Relaxed structures from a DFT study of Re on Mo's site at the 1/2⟨111⟩ edge dislocation in Mo (Im-3m)

They can include metastable forms and reference structures, such as a clean host or a free molecule. Learned potentials proposed many of the starting structures, and made any amorphous part.

The defect in the dipole's cell (Mo608Re), relaxed in PBEsol with the first 428 atoms held:
609
Lattice="39.4671 0 0 0.48 30.9928 -2.5555 0 0 7.6665" pbc="T T T"
Mo 0.737 15.525 -1.279
Mo 3.352 15.666 -1.283
Mo 16.553 15.688 -1.271
Mo 5.978 15.79 -1.285
Mo 13.926 15.808 -1.269
Mo 8.623 15.868 -1.281
Mo 11.278 15.875 -1.274
Mo 0.596 20.058 -1.292
Mo 3.249 20.169 -1.292
Mo 16.651 20.191 -1.264
Mo 5.921 20.255 -1.288
Mo 8.605 20.305 -1.281
Mo 11.294 20.31 -1.274
Mo 13.979 20.27 -1.267
Mo 39.84 24.508 -1.276
Mo 3.116 24.606 -1.279
Mo 16.776 24.633 -1.279
Mo 5.853 24.684 -1.278
Mo 8.585 24.732 -1.278
Mo 11.314 24.739 -1.277
Mo 14.043 24.704 -1.277
Mo 36.798 28.696 -1.271
Mo 39.632 28.833 -1.274
Mo 19.711 28.874 -1.284
Mo 2.982 28.958 -1.275
Mo 16.897 29.002 -1.282
Mo 5.782 29.067 -1.276
Mo 8.563 29.141 -1.276
Mo 14.105 29.103 -1.283
Mo 11.332 29.156 -1.281
Mo 7.921 9.15 -0.061
Mo 0.536 0.027 -0.001
Mo 17.433 0.123 -0.001
Mo 3.369 0.162 -0.002
Mo 6.193 0.287 -0.003
Mo 14.602 0.259 -0.001
Mo 8.998 0.365 -0.001
Mo 11.792 0.355 -0.001
Mo 26 4.092 0.002
Mo 28.751 4.053 -0.001
Mo 31.499 4.063 -0.003
Mo 34.255 4.121 -0.004
Mo 23.237 4.174 0.003
Mo 37.024 4.211 -0.005
Mo 0.342 4.321 -0.009
Mo 20.457 4.281 0.006
Mo 3.151 4.448 -0.015
Mo 17.654 4.41 0.012
Mo 6.005 4.602 -0.018
Mo 14.806 4.567 0.015
Mo 11.882 4.737 0
Mo 8.942 4.756 -0.001
Mo 26.061 8.509 -0.007
Mo 28.769 8.474 -0.003
Mo 31.477 8.481 0.001
Mo 34.185 8.527 0.005
Mo 23.36 8.578 -0.009
Mo 36.887 8.604 0.007
Mo 20.668 8.673 -0.008
Mo 39.581 8.703 0.005
Mo 2.783 8.817 0
Mo 17.996 8.785 -0.003
Mo 15.368 8.926 0.015
Mo 5.402 8.957 -0.021
Mo 10.372 9.237 0.008
Mo 36.768 13.08 0.011
Mo 20.845 13.179 -0.012
Mo 39.395 13.207 0.009
Mo 2.541 13.349 0.006
Mo 18.233 13.32 -0.008
Mo 5.145 13.5 0.004
Mo 15.631 13.474 -0.004
Mo 7.76 13.626 0.002
Mo 13.021 13.609 -0.001
Mo 10.391 13.67 0
Mo 39.271 17.75 -0.011
Mo 2.426 17.883 -0.013
Mo 5.066 17.995 -0.012
Mo 15.719 17.981 0.014
Mo 7.724 18.072 -0.007
Mo 10.396 18.096 0.002
Mo 13.065 18.064 0.01
Mo 39.064 22.264 -0.007
Mo 2.286 22.367 -0.008
Mo 15.813 22.448 0.007
Mo 4.986 22.452 -0.007
Mo 7.693 22.509 -0.004
Mo 10.401 22.529 0.001
Mo 13.109 22.507 0.004
Mo 38.8 26.642 0.008
Mo 2.124 26.756 0.004
Mo 4.898 26.854 0.002
Mo 7.657 26.924 0.001
Mo 10.407 26.95 0
Mo 13.156 26.926 -0.003
Mo 15.914 26.857 -0.004
Mo 35.763 30.797 -0.001
Mo 21.696 30.924 -0.001
Mo 38.594 30.931 -0.001
Mo 12.836 9.119 0.058
Mo 4.847 6.682 1.25
Mo 7.726 6.818 1.226
Mo 30.587 1.847 1.276
Mo 25.041 1.926 1.281
Mo 27.819 1.855 1.279
Mo 33.362 1.905 1.274
Mo 22.242 2.038 1.281
Mo 36.157 2.006 1.274
Mo 38.969 2.127 1.272
Mo 19.421 2.17 1.283
Mo 2.33 2.26 1.269
Mo 16.58 2.319 1.285
Mo 5.179 2.408 1.269
Mo 8.033 2.543 1.271
Mo 13.721 2.477 1.281
Mo 10.875 2.571 1.279
Mo 25.12 6.316 1.276
Mo 27.85 6.268 1.276
Mo 30.578 6.262 1.276
Mo 33.309 6.298 1.277
Mo 22.385 6.396 1.278
Mo 36.044 6.367 1.277
Mo 19.643 6.496 1.283
Mo 38.785 6.46 1.275
Mo 2.066 6.567 1.267
Mo 16.886 6.612 1.296
Mo 14.068 6.742 1.31
Mo 11.056 6.852 1.3
Mo 27.882 10.699 1.27
Mo 30.571 10.69 1.277
Mo 33.258 10.725 1.284
Mo 22.534 10.842 1.262
Mo 25.2 10.752 1.264
Mo 35.934 10.801 1.29
Mo 38.594 10.906 1.29
Mo 1.764 11.03 1.288
Mo 19.887 10.957 1.265
Mo 17.268 11.093 1.27
Mo 4.369 11.178 1.281
Mo 14.681 11.264 1.281
Mo 6.945 11.353 1.271
Mo 12.107 11.42 1.286
Mo 9.524 11.462 1.274
Mo 38.463 15.43 1.279
Mo 1.608 15.573 1.275
Mo 17.425 15.642 1.284
Mo 4.225 15.71 1.271
Mo 6.857 15.822 1.271
Mo 14.804 15.772 1.287
Mo 9.509 15.879 1.276
Mo 12.163 15.86 1.284
Mo 1.477 20.097 1.264
Mo 4.138 20.201 1.263
Mo 14.872 20.248 1.29
Mo 6.814 20.276 1.27
Mo 9.502 20.311 1.276
Mo 12.19 20.302 1.284
Mo 1.288 24.542 1.279
Mo 4.029 24.635 1.277
Mo 6.765 24.704 1.276
Mo 9.495 24.739 1.278
Mo 12.223 24.732 1.278
Mo 14.953 24.684 1.278
Mo 37.745 28.743 1.284
Mo 1.106 28.876 1.282
Mo 3.917 28.997 1.28
Mo 17.833 28.961 1.272
Mo 6.712 29.097 1.28
Mo 12.255 29.145 1.275
Mo 15.033 29.074 1.272
Mo 9.486 29.154 1.278
Mo 37.95 4.246 2.55
Mo 1.275 4.361 2.545
Mo 4.096 4.495 2.539
Mo 6.971 4.659 2.537
Mo 26.964 8.493 2.55
Mo 21.564 8.639 2.547
Mo 24.26 8.552 2.547
Mo 6.254 9.014 2.521
Mo 8.748 9.203 2.507
Mo 19.102 13.271 2.546
Mo 0.676 17.796 2.544
Mo 3.303 17.923 2.542
Mo 5.95 18.025 2.544
Mo 0.491 22.3 2.548
Mo 3.185 22.398 2.547
Mo 5.887 22.475 2.549
Mo 1.48 0.072 2.554
Mo 18.378 0.075 2.554
Mo 4.312 0.206 2.554
Mo 15.544 0.216 2.554
Mo 7.13 0.321 2.553
Mo 12.727 0.331 2.556
Mo 9.93 0.373 2.554
Mo 24.16 4.143 2.558
Mo 26.917 4.074 2.557
Mo 29.666 4.051 2.554
Mo 32.417 4.078 2.552
Mo 35.176 4.148 2.552
Mo 21.386 4.243 2.561
Mo 18.592 4.365 2.566
Mo 15.761 4.51 2.57
Mo 12.871 4.684 2.567
Mo 9.923 4.78 2.555
Mo 29.671 8.472 2.554
Mo 32.38 8.492 2.558
Mo 35.087 8.55 2.561
Mo 37.787 8.635 2.562
Mo 1.008 8.739 2.56
Mo 18.882 8.746 2.551
Mo 3.665 8.86 2.552
Mo 16.235 8.876 2.562
Mo 13.665 9.045 2.599
Mo 11.18 9.222 2.593
Mo 35.006 13.008 2.566
Mo 37.646 13.12 2.566
Mo 0.801 13.253 2.564
Mo 3.409 13.399 2.561
Mo 16.498 13.422 2.551
Mo 6.015 13.547 2.559
Mo 13.892 13.569 2.553
Mo 8.635 13.652 2.557
Mo 11.269 13.661 2.556
Mo 16.6 17.945 2.569
Mo 13.952 18.041 2.567
Mo 8.614 18.086 2.55
Mo 11.287 18.092 2.56
Mo 16.712 22.421 2.562
Mo 8.596 22.52 2.553
Mo 11.304 22.526 2.557
Mo 14.012 22.491 2.56
Mo 39.732 26.682 2.562
Mo 3.05 26.791 2.558
Mo 16.837 26.826 2.55
Mo 5.819 26.882 2.557
Mo 8.574 26.938 2.556
Mo 11.323 26.948 2.554
Mo 14.074 26.907 2.552
Mo 36.706 30.841 2.555
Mo 39.539 30.976 2.555
Mo 28.742 1.844 3.833
Mo 25.969 1.896 3.836
Mo 31.511 1.86 3.83
Mo 34.292 1.935 3.829
Mo 23.177 1.997 3.836
Mo 37.092 2.045 3.829
Mo 20.364 2.124 3.837
Mo 0.443 2.17 3.827
Mo 3.277 2.308 3.824
Mo 17.53 2.267 3.84
Mo 14.674 2.425 3.839
Mo 6.132 2.458 3.825
Mo 8.98 2.568 3.826
Mo 11.822 2.555 3.837
Mo 26.031 6.296 3.831
Mo 28.759 6.262 3.831
Mo 31.488 6.269 3.831
Mo 34.22 6.318 3.832
Mo 23.297 6.366 3.832
Mo 36.957 6.397 3.832
Mo 0.233 6.494 3.828
Mo 20.558 6.461 3.835
Mo 2.987 6.605 3.816
Mo 17.809 6.572 3.845
Mo 5.788 6.724 3.801
Mo 8.73 6.847 3.791
Mo 26.093 10.73 3.821
Mo 28.778 10.691 3.827
Mo 31.467 10.697 3.834
Mo 34.152 10.747 3.842
Mo 23.421 10.809 3.817
Mo 36.823 10.834 3.845
Mo 20.767 10.916 3.819
Mo 39.476 10.945 3.845
Mo 18.138 11.045 3.824
Mo 2.636 11.076 3.842
Mo 5.231 11.236 3.833
Mo 15.54 11.203 3.832
Mo 7.805 11.399 3.826
Mo 12.967 11.376 3.841
Mo 10.387 11.468 3.835
Mo 39.334 15.478 3.833
Mo 2.48 15.62 3.828
Mo 18.296 15.595 3.837
Mo 15.679 15.732 3.841
Mo 5.101 15.752 3.825
Mo 7.739 15.848 3.828
Mo 13.045 15.837 3.841
Mo 10.394 15.881 3.835
Mo 39.184 20.016 3.82
Mo 2.362 20.134 3.819
Mo 5.028 20.23 3.821
Mo 15.762 20.221 3.846
Mo 7.709 20.293 3.827
Mo 10.398 20.313 3.834
Mo 13.085 20.288 3.841
Mo 38.925 24.473 3.838
Mo 2.202 24.575 3.833
Mo 4.942 24.661 3.832
Mo 7.675 24.72 3.832
Mo 10.405 24.741 3.833
Mo 13.133 24.72 3.833
Mo 15.864 24.66 3.832
Mo 38.689 28.789 3.839
Mo 2.045 28.918 3.836
Mo 18.771 28.919 3.827
Mo 4.851 29.034 3.835
Mo 15.964 29.04 3.828
Mo 7.638 29.122 3.835
Mo 13.179 29.128 3.829
Mo 10.409 29.159 3.832
Mo 15.018 6.695 3.86
Mo 12.106 6.833 3.881
Mo 19.324 0.027 5.11
Mo 2.425 0.117 5.11
Mo 5.254 0.248 5.109
Mo 16.488 0.17 5.109
Mo 8.065 0.348 5.109
Mo 13.663 0.298 5.111
Mo 10.86 0.369 5.109
Mo 25.081 4.116 5.113
Mo 27.834 4.061 5.111
Mo 30.582 4.054 5.108
Mo 33.335 4.097 5.107
Mo 22.313 4.207 5.115
Mo 36.099 4.179 5.106
Mo 19.526 4.322 5.119
Mo 38.878 4.283 5.103
Mo 2.211 4.403 5.099
Mo 5.047 4.546 5.093
Mo 16.71 4.458 5.126
Mo 13.843 4.626 5.127
Mo 7.948 4.712 5.099
Mo 10.895 4.772 5.108
Mo 25.16 8.528 5.103
Mo 27.866 8.482 5.106
Mo 30.574 8.474 5.11
Mo 33.283 8.508 5.114
Mo 22.462 8.607 5.102
Mo 35.988 8.576 5.117
Mo 19.774 8.708 5.104
Mo 38.685 8.668 5.117
Mo 1.898 8.776 5.114
Mo 17.114 8.829 5.112
Mo 4.54 8.907 5.101
Mo 14.512 8.981 5.139
Mo 7.095 9.082 5.061
Mo 9.574 9.234 5.087
Mo 35.888 13.042 5.121
Mo 19.972 13.224 5.099
Mo 38.521 13.163 5.121
Mo 1.672 13.3 5.119
Mo 4.277 13.45 5.115
Mo 17.365 13.37 5.104
Mo 14.762 13.523 5.107
Mo 6.886 13.59 5.114
Mo 12.146 13.64 5.111
Mo 9.513 13.667 5.112
Mo 38.4 17.703 5.101
Mo 1.55 17.84 5.099
Mo 17.478 17.906 5.124
Mo 4.184 17.96 5.098
Mo 14.837 18.013 5.123
Mo 6.836 18.051 5.101
Mo 9.504 18.094 5.109
Mo 12.177 18.081 5.118
Mo 1.388 22.334 5.103
Mo 4.085 22.426 5.103
Mo 6.79 22.494 5.105
Mo 9.499 22.527 5.11
Mo 12.207 22.519 5.113
Mo 14.913 22.471 5.117
Mo 37.864 26.6 5.121
Mo 1.196 26.72 5.116
Mo 3.974 26.824 5.113
Mo 17.761 26.792 5.105
Mo 6.739 26.905 5.112
Mo 9.491 26.947 5.111
Mo 12.239 26.94 5.108
Mo 14.993 26.884 5.107
Mo 34.821 30.755 5.111
Mo 37.65 30.886 5.111
Mo 20.75 30.972 5.11
Mo 12.011 9.179 5.168
Mo 6.746 6.771 6.35
Mo 29.665 1.842 6.388
Mo 26.895 1.872 6.391
Mo 32.435 1.88 6.385
Mo 24.11 1.959 6.391
Mo 35.223 1.969 6.385
Mo 21.304 2.08 6.392
Mo 38.03 2.085 6.383
Mo 1.385 2.214 6.382
Mo 18.477 2.218 6.394
Mo 4.227 2.357 6.38
Mo 15.628 2.372 6.396
Mo 7.084 2.505 6.384
Mo 12.77 2.521 6.391
Mo 9.927 2.575 6.386
Mo 24.209 6.34 6.387
Mo 26.94 6.28 6.386
Mo 29.668 6.26 6.387
Mo 32.398 6.281 6.387
Mo 35.132 6.341 6.387
Mo 21.472 6.427 6.389
Mo 37.871 6.428 6.387
Mo 1.149 6.53 6.381
Mo 18.727 6.533 6.397
Mo 3.913 6.644 6.367
Mo 15.956 6.653 6.412
Mo 13.098 6.794 6.433
Mo 9.837 6.851 6.375
Mo 26.987 10.712 6.378
Mo 29.674 10.688 6.385
Mo 32.363 10.709 6.392
Mo 24.31 10.779 6.374
Mo 35.044 10.772 6.399
Mo 21.649 10.878 6.373
Mo 37.71 10.868 6.401
Mo 0.888 10.987 6.401
Mo 19.011 11 6.377
Mo 3.505 11.125 6.396
Mo 16.403 11.146 6.383
Mo 6.089 11.297 6.385
Mo 13.826 11.325 6.396
Mo 8.665 11.438 6.381
Mo 11.248 11.452 6.396
Mo 37.592 15.383 6.391
Mo 19.165 15.546 -1.277
Mo 29.678 19.538 -1.281
Mo 27.097 19.623 -1.293
Mo 32.256 19.616 -1.27
Mo 24.521 19.787 -1.282
Mo 34.833 19.774 -1.28
Mo 37.432 19.928 -1.289
Mo 21.927 19.951 -1.271
Mo 19.302 20.083 -1.266
Mo 28.017 24.138 -1.333
Mo 25.065 24.299 -1.309
Mo 22.267 24.427 -1.294
Mo 37.089 24.397 -1.264
Mo 19.516 24.54 -1.283
Mo 28.258 28.439 -1.282
Mo 31.098 28.435 -1.272
Mo 25.409 28.565 -1.285
Mo 33.948 28.55 -1.272
Mo 22.551 28.728 -1.286
Mo 31.379 24.16 -1.227
Mo 34.296 24.282 -1.248
Mo 26.387 21.938 -0.064
Mo 28.786 12.909 -0.006
Mo 31.459 12.917 0.003
Mo 26.12 12.957 -0.014
Mo 34.122 12.979 0.009
Mo 23.472 13.054 -0.016
Mo 28.799 17.343 -0.005
Mo 26.173 17.42 0.002
Mo 31.433 17.357 -0.005
Mo 34.053 17.462 -0.006
Mo 23.569 17.571 0.002
Mo 36.66 17.607 -0.008
Mo 20.966 17.725 0.007
Mo 18.352 17.863 0.011
Mo 28.87 21.769 -0.023
Mo 33.806 21.997 0.032
Mo 23.827 22.119 -0.014
Mo 36.403 22.143 0.002
Mo 21.186 22.254 0.002
Mo 18.507 22.361 0.006
Mo 30.166 26.223 -0.002
Mo 27.223 26.299 -0.009
Mo 33.117 26.354 0.018
Mo 24.325 26.481 -0.016
Mo 35.984 26.51 0.015
Mo 21.487 26.633 -0.013
Mo 18.689 26.756 -0.007
Mo 30.144 30.628 -0.001
Mo 27.349 30.664 -0.001
Mo 32.945 30.683 0.001
Mo 24.534 30.778 -0.001
Mo 31.305 21.812 0.061
Mo 26.027 24.243 1.239
Mo 27.91 15.137 1.27
Mo 30.563 15.126 1.276
Mo 25.267 15.225 1.266
Mo 33.214 15.184 1.283
Mo 35.845 15.296 1.282
Mo 22.645 15.354 1.27
Mo 20.035 15.498 1.276
Mo 30.536 19.549 1.285
Mo 27.954 19.573 1.266
Mo 25.381 19.725 1.266
Mo 33.116 19.659 1.285
Mo 35.696 19.829 1.272
Mo 22.797 19.901 1.281
Mo 20.181 20.041 1.288
Mo 38.306 19.973 1.265
Mo 17.537 20.157 1.291
Mo 29.099 24.145 1.266
Mo 32.372 24.192 1.327
Mo 35.234 24.321 1.304
Mo 23.194 24.386 1.255
Mo 38.009 24.435 1.286
Mo 20.431 24.504 1.27
Mo 17.689 24.605 1.275
Mo 29.205 28.426 1.277
Mo 26.362 28.511 1.272
Mo 32.047 28.465 1.282
Mo 34.901 28.599 1.285
Mo 23.503 28.673 1.27
Mo 20.656 28.827 1.27
Mo 27.007 12.936 2.543
Mo 24.352 13.017 2.54
Mo 21.718 13.134 2.541
Mo 34.923 17.508 2.55
Mo 37.529 17.656 2.547
Mo 27.212 21.86 2.49
Mo 24.692 22.066 2.529
Mo 25.287 26.416 2.541
Mo 22.427 26.586 2.54
Mo 19.619 26.718 2.547
Mo 29.678 12.905 2.553
Mo 32.348 12.932 2.561
Mo 29.681 17.329 2.55
Mo 27.049 17.387 2.554
Mo 32.309 17.383 2.551
Mo 24.437 17.521 2.559
Mo 21.835 17.675 2.56
Mo 19.225 17.818 2.565
Mo 29.664 21.762 2.578
Mo 32.128 21.867 2.62
Mo 34.66 22.05 2.573
Mo 22.07 22.213 2.553
Mo 37.286 22.186 2.554
Mo 19.403 22.327 2.561
Mo 28.213 26.246 2.556
Mo 31.154 26.253 2.556
Mo 34.08 26.409 2.573
Mo 36.928 26.556 2.568
Mo 28.282 30.642 2.555
Mo 31.076 30.637 2.556
Mo 25.475 30.736 2.555
Mo 33.883 30.718 2.556
Mo 22.645 30.873 2.555
Mo 28.794 15.125 3.827
Mo 31.449 15.136 3.835
Mo 26.145 15.189 3.822
Mo 34.093 15.216 3.839
Mo 23.518 15.308 3.823
Mo 36.719 15.339 3.837
Mo 20.904 15.449 3.829
Mo 28.815 19.542 3.824
Mo 31.398 19.575 3.844
Mo 26.236 19.667 3.822
Mo 33.974 19.716 3.836
Mo 23.661 19.848 3.833
Mo 36.562 19.881 3.825
Mo 21.056 19.996 3.841
Mo 18.421 20.121 3.846
Mo 27.009 24.174 3.793
Mo 30.33 24.154 3.849
Mo 24.126 24.343 3.805
Mo 21.348 24.467 3.821
Mo 18.602 24.573 3.829
Mo 30.151 28.425 3.837
Mo 27.312 28.469 3.829
Mo 32.996 28.504 3.837
Mo 24.457 28.618 3.826
Mo 35.852 28.649 3.841
Mo 21.602 28.778 3.826
Mo 33.345 24.239 3.87
Mo 36.166 24.359 3.853
Mo 27.896 12.919 5.102
Mo 30.569 12.908 5.111
Mo 25.235 12.985 5.096
Mo 33.236 12.952 5.119
Mo 22.593 13.092 5.096
Mo 30.556 17.339 5.107
Mo 27.923 17.358 5.109
Mo 33.182 17.419 5.106
Mo 25.307 17.473 5.113
Mo 22.702 17.623 5.114
Mo 35.792 17.557 5.105
Mo 20.097 17.772 5.119
Re 28.025 21.785 5.061
Mo 25.533 22.011 5.074
Mo 35.526 22.098 5.119
Mo 22.945 22.168 5.104
Mo 38.173 22.225 5.106
Mo 20.296 22.292 5.115
Mo 17.61 22.393 5.117
Mo 29.194 26.218 5.113
Mo 32.145 26.302 5.125
Mo 26.254 26.353 5.097
Mo 23.374 26.535 5.095
Mo 35.035 26.462 5.127
Mo 20.551 26.677 5.1
Mo 29.214 30.63 5.111
Mo 26.413 30.697 5.109
Mo 32.009 30.655 5.112
Mo 23.59 30.825 5.11
Mo 30.47 21.79 5.151
Mo 32.963 21.934 5.16
Mo 29.679 15.121 6.386
Mo 27.026 15.161 6.379
Mo 32.332 15.158 6.393
Mo 24.39 15.262 6.377
Mo 34.97 15.254 6.394
Mo 21.774 15.401 6.382
